Relaxed surfaces of Na2Sn2Se3 (Cc)

Miller indices refer to the conventional cell with roughly a = 11.8 Å, b = 9.8 Å, c = 7.5 Å, beta = 113.2°. A slab's termination, or an adsorbate's site, needn't be the most stable one. Unless it was free, the lattice is the bulk crystal's, which may come from another functional.

A (20-1) slab (8 Na, 12 Se and 8 Sn atoms), relaxed in r2SCAN+rVV10 with the first 14 atoms held:
28
Lattice="8.8733 0 0 -3.4662 8.1682 0 0 0 24.617" pbc="T T F"
Na 7.555 2.647 10.102
Se 4.558 7.945 10.181
Sn -1.679 8.11 10.253
Se -1.187 5.514 10.842
Na 4.873 5.115 11.116
Se 2.325 3.949 11.74
Sn 1.16 6.347 11.822
Na 3.781 1.597 12.795
Se 6.605 2.286 12.874
Sn 4.017 7.963 12.945
Se 1.193 0.356 13.535
Na 0.462 3.102 13.809
Se 0.539 5.903 14.433
Sn -2.124 6.038 14.515
Se -1.544 7.622 7.542
Na 4.792 6.124 7.789
Sn -0.584 5.211 8.041
Na 4.605 0.554 8.172
Se 1.94 5.926 8.283
Se 4.949 3.346 8.738
Sn 2.343 3.346 9.092
Na 3.303 5.41 15.508
Se 3.614 2.579 15.578
Sn 6.196 2.749 15.577
Se 6.831 0.136 16.169
Sn 0.49 0.948 16.37
Na 0.496 8.048 16.471
Se -2.045 6.776 17.078

A (010) slab (12 Na, 18 Se and 12 Sn atoms), relaxed in r2SCAN+rVV10 with the first 14 atoms held:
42
Lattice="7.441 0 0 -2.7717 10.709 0 0 0 28.7294" pbc="T T F"
Na 5.505 3.416 12.308
Na 2.288 5.32 12.885
Sn 1.181 1.17 13.329
Sn -0.421 8.378 13.427
Se 2.454 10.119 13.409
Se 4.702 6.804 13.71
Se 3.259 2.774 14.043
Se -0.462 2.774 14.686
Se 0.982 6.804 15.019
Sn 3.3 8.378 15.303
Se -1.267 10.119 15.32
Sn 4.902 1.17 15.4
Na 6.009 5.32 15.844
Na 1.784 3.416 16.422
Na 0.346 7.434 7.425
Sn 4.677 3.008 8.449
Se 0.12 4.76 8.409
Sn 3.461 6.485 8.404
Na -2.683 10.708 8.396
Se 2.413 1.423 8.879
Se -1.886 8.093 9.07
Se 1.799 8.076 9.812
Se 6.083 1.524 10.192
Sn 1.004 3.07 10.348
Se 3.893 4.772 10.351
Sn -0.292 6.405 10.482
Na 0.928 10.641 10.943
Na 4.082 8.693 11.521
Na 0.362 8.693 17.209
Na 4.649 10.641 17.786
Sn 3.428 6.405 18.247
Sn 4.725 3.07 18.382
Se 0.172 4.772 18.379
Se 2.362 1.524 18.538
Se -1.921 8.076 18.918
Se 1.834 8.093 19.659
Se 6.133 1.423 19.85
Sn 0.957 3.008 20.28
Se 3.841 4.76 20.32
Sn -0.259 6.485 20.325
Na 1.038 10.708 20.333
Na 4.066 7.434 21.305

A (20-1) slab (16 Na, 24 Se and 16 Sn atoms), relaxed in r2SCAN+rVV10 with the first 18 atoms held:
56
Lattice="9.7958 0 0 0 14.798 0 0 0 25.7401" pbc="T T F"
Se 4.576 0.241 11.74
Se 9.474 7.64 11.74
Sn 5.933 2.536 11.822
Sn 1.035 9.935 11.822
Na 8.316 5.128 12.795
Na 3.419 12.527 12.795
Sn 8.858 1.046 12.945
Se 0.655 3.153 12.874
Sn 3.96 8.445 12.945
Se 5.553 10.552 12.874
Se 5.853 6.601 13.535
Se 0.955 14 13.535
Na 2.841 1.327 13.809
Na 7.739 8.726 13.809
Se 5.219 2.809 14.433
Se 0.322 10.208 14.433
Sn 3.862 5.104 14.515
Sn 8.76 12.503 14.515
Se 0.518 12.969 7.493
Na 7.525 14.431 7.723
Na 2.953 11.27 7.783
Sn 8.926 10.783 8.183
Se 5.72 1.837 8.375
Se 1.12 9.08 8.478
Se 5.356 12.631 8.631
Se 0.221 5.043 8.74
Sn 3.99 0.066 9.068
Na 7.983 3.212 9.096
Sn 8.844 7.325 9.055
Na 1.676 2.819 9.981
Na 6.27 10.244 10.012
Sn 1.154 13.423 10.042
Se 9.271 0.688 10.233
Se 4.404 8.089 10.228
Na 2.051 6.487 10.283
Sn 5.827 5.971 10.667
Se 8.859 11.556 10.905
Na 6.892 13.654 10.909
Se 3.889 4.292 11.263
Na 1.345 7.519 15.043
Sn 0.831 3.71 15.52
Se 4.192 13.098 15.543
Sn 5.789 10.97 15.562
Na 6.386 0.3 15.712
Se 9.005 5.691 15.66
Se 3.934 9.065 16.183
Se 8.949 1.736 16.309
Sn 1.076 14.786 16.345
Sn 6.06 7.472 16.429
Na 2.046 11.223 16.501
Na 6.973 3.806 16.686
Se 9.471 12.781 17.108
Se 4.643 5.449 17.168
Na 3.468 2.862 17.268
Sn 3.646 14.075 18.074
Se 5.34 1.089 18.275

A (11-1) slab (8 Na, 12 Se and 8 Sn atoms), relaxed in r2SCAN+rVV10 with the first 11 atoms held:
28
Lattice="7.623 0 0 -0.9498 8.8223 0 0 0 25.0537" pbc="T T F"
Na 2.852 0.023 10.32
Se 2.676 6.099 10.41
Na 6.692 4.053 10.784
Se 5.459 0.621 11.673
Sn 2.818 3.754 11.692
Sn 4.856 6.829 11.84
Se 0.597 4.14 13.213
Sn 0.348 6.791 13.367
Sn 3.461 0.95 13.631
Na 7.472 1.31 13.656
Se 2.764 7.201 14.444
Sn 2.695 2.423 7.621
Se 2.638 8.798 7.556
Na 1.043 6.504 7.793
Sn 4.354 5.823 8.135
Se 4.987 3.331 8.694
Na 6.178 0.699 8.787
Se 6.403 6.873 9.518
Se 1.309 2.347 10.03
Na 4.307 4.779 15.048
Se 5.142 2.045 15.354
Se 6.739 6.347 15.773
Na 0.359 3.766 16.147
Se 1.314 1.039 16.197
Na 5.319 8.625 16.721
Sn 1.394 7.305 16.903
Se 2.745 4.672 17.447
Sn 3.367 2.164 17.57

A (110) slab (8 Na, 12 Se and 8 Sn atoms), relaxed in r2SCAN+rVV10 with the first 11 atoms held:
28
Lattice="7.441 0 0 2.3347 7.2567 0 0 0 27.9519" pbc="T T F"
Se 1.505 2.226 11.122
Na 5.505 7.215 11.603
Sn 4.902 3.47 12.368
Se 3.259 5.57 12.45
Se 6.979 5.136 12.924
Na 7.394 0.973 13.314
Na 1.784 4.438 14.638
Se 2.368 1.511 14.924
Na 6.009 6.233 15.497
Sn 4.686 2.864 15.777
Se 6.088 0.627 15.89
Se 7.306 0.495 7.756
Na 7.428 5.079 7.886
Sn 1.915 2.118 8.466
Se 3.613 0.102 8.689
Na 3.662 5.662 9.044
Se 5.464 3.58 9.648
Sn 5.923 0.973 9.943
Sn 8.57 4.825 10.893
Se 7.559 4.196 16.984
Sn 0.95 1.629 17.157
Sn 4.147 5.497 18.245
Se 3.828 2.831 18.361
Na 5.388 0.446 18.708
Sn 7.912 4.267 19.666
Se 2.289 6.197 19.993
Se 5.92 5.948 20.182
Na 1.987 1.192 20.254
